Relaxed structures: I41md NbP(103) on P63/mmc La(0001)

3 cells of NbP(103) on 6 of La(0001), with [31-1] along [11-20]; the film is strained by +0.0% and −3.7% in the plane and +1.3% along its normal. The learned potential PET-MAD placed the film on the substrate, for up to three pairs of terminations. DFT then relaxed up to 6 Å on each side of the interface, with the rest of the substrate held and the rest of the film rigid, and the same atoms of each slab alone.

The interface (24 La, 30 Nb and 30 P atoms), relaxed in r2SCAN+rVV10:
84
Lattice="-7.5005 0 0 1.8751 -9.7435 0 0 0 35.84" pbc="T T F"
La -5.621 -7.584 6.925
La -1.871 -7.584 6.925
La -3.746 -4.337 6.925
La 0.004 -4.337 6.925
La -5.621 -1.089 6.925
La -1.871 -1.089 6.925
La -3.738 -6.507 9.694
La 0.012 -6.507 9.694
La -5.613 -3.259 9.694
La -1.863 -3.259 9.694
La -7.489 -0.012 9.694
La -3.738 -0.012 9.694
La -0.05 -8.868 12.679
La -3.643 -8.837 12.714
La -5.545 -5.553 12.685
La -1.936 -5.604 12.65
La 0.009 -2.454 12.673
La -3.849 -2.269 12.71
La -7.418 -0.068 15.261
La 0.112 -6.071 15.384
La -1.944 -3.121 15.808
La -3.825 -6.658 16.107
La -5.219 -3.295 16.149
La -1.723 -9.404 16.204
P -1.143 -0.948 17.726
P 0.238 -7.56 17.781
P -0.279 -4.23 17.756
P -3.51 -4.804 18.319
P -4.147 -1.631 18.414
P -2.885 -8.097 18.488
Nb -5.274 -8.758 18.553
Nb -5.887 -5.54 18.601
Nb -6.596 -2.179 18.587
Nb -1.446 -6.13 19.067
Nb -2.061 -2.878 19.165
Nb -0.834 -9.389 19.254
P -5.232 -7.041 20.409
P -5.862 -3.774 20.371
P -6.492 -0.518 20.424
Nb -3.189 -8.275 21.017
P -0.789 -7.627 21.034
Nb -3.816 -5.027 20.981
P -1.408 -4.45 20.999
Nb -4.447 -1.782 21.003
P -2.04 -1.214 21.054
Nb 1.239 -8.938 21.714
Nb 0.638 -5.68 21.708
Nb 0.008 -2.451 21.704
P -3.152 -6.561 22.891
P -3.777 -3.326 22.885
P -4.396 -0.075 22.898
Nb -1.107 -7.821 23.562
P 1.31 -7.23 23.584
Nb -1.732 -4.573 23.562
P 0.685 -3.982 23.584
Nb -2.357 -1.326 23.562
P 0.06 -0.734 23.584
Nb -4.156 -8.482 24.231
Nb -4.782 -5.234 24.231
Nb -5.407 -1.986 24.231
P -0.459 -9.37 25.456
P -1.084 -6.122 25.456
P -1.709 -2.874 25.456
Nb 0.986 -7.367 26.085
P -4.065 -6.764 26.099
Nb 0.361 -4.119 26.085
P -4.69 -3.516 26.099
Nb -0.264 -0.871 26.085
P -5.315 -0.268 26.099
Nb -2.032 -8.012 26.881
Nb -2.657 -4.764 26.881
Nb -3.282 -1.516 26.881
P 1.673 -8.911 27.968
P 1.048 -5.663 27.968
P 0.423 -2.415 27.968
Nb -4.47 -6.937 28.47
Nb -5.095 -3.689 28.47
Nb -5.72 -0.441 28.47
P -1.559 -9.569 28.957
Nb -0.038 -7.583 29.036
P -2.184 -6.321 28.957
Nb -0.663 -4.335 29.036
P -2.809 -3.074 28.957
Nb -1.288 -1.087 29.036

The strained slab of I41md NbP(103) alone (30 Nb and 30 P atoms), relaxed in r2SCAN+rVV10:
60
Lattice="-7.5005 0 0 1.8751 -9.7435 0 0 0 25.6" pbc="T T F"
P 0.207 -7.525 7.176
P -0.418 -4.278 7.176
P -1.043 -1.03 7.176
P -3.021 -8.16 7.818
P -3.646 -4.912 7.819
P -4.271 -1.664 7.818
Nb -5.385 -8.823 7.979
Nb -6.01 -5.575 7.98
Nb -6.635 -2.327 7.979
Nb -0.955 -9.449 8.45
Nb -1.58 -6.202 8.45
Nb -2.205 -2.954 8.45
P -5.339 -7.101 9.797
P -5.964 -3.853 9.797
P -6.589 -0.606 9.797
Nb -3.295 -8.347 10.368
P -0.903 -7.744 10.352
Nb -3.92 -5.099 10.368
P -1.528 -4.497 10.352
Nb -4.545 -1.851 10.368
P -2.154 -1.249 10.352
Nb 1.131 -9.008 11.041
Nb 0.506 -5.761 11.041
Nb -0.119 -2.513 11.041
P -3.244 -6.639 12.253
P -3.869 -3.391 12.253
P -4.494 -0.143 12.253
Nb -1.213 -7.894 12.903
P 1.204 -7.302 12.924
Nb -1.838 -4.646 12.903
P 0.579 -4.054 12.924
Nb -2.463 -1.398 12.903
P -0.047 -0.807 12.924
Nb -4.263 -8.554 13.572
Nb -4.888 -5.306 13.572
Nb -5.513 -2.058 13.572
P -0.565 -9.442 14.797
P -1.19 -6.195 14.797
P -1.815 -2.947 14.797
Nb 0.879 -7.439 15.426
P -4.171 -6.836 15.44
Nb 0.254 -4.191 15.426
P -4.797 -3.588 15.44
Nb -0.371 -0.943 15.426
P -5.422 -0.341 15.44
Nb -2.138 -8.084 16.222
Nb -2.763 -4.836 16.222
Nb -3.388 -1.588 16.222
P 1.567 -8.983 17.309
P 0.942 -5.735 17.309
P 0.316 -2.487 17.309
Nb -4.576 -7.009 17.811
Nb -5.201 -3.761 17.811
Nb -5.826 -0.513 17.811
P -1.666 -9.641 18.298
P -2.291 -6.394 18.298
P -2.916 -3.146 18.298
Nb -0.145 -7.655 18.377
Nb -0.77 -4.407 18.377
Nb -1.395 -1.159 18.377
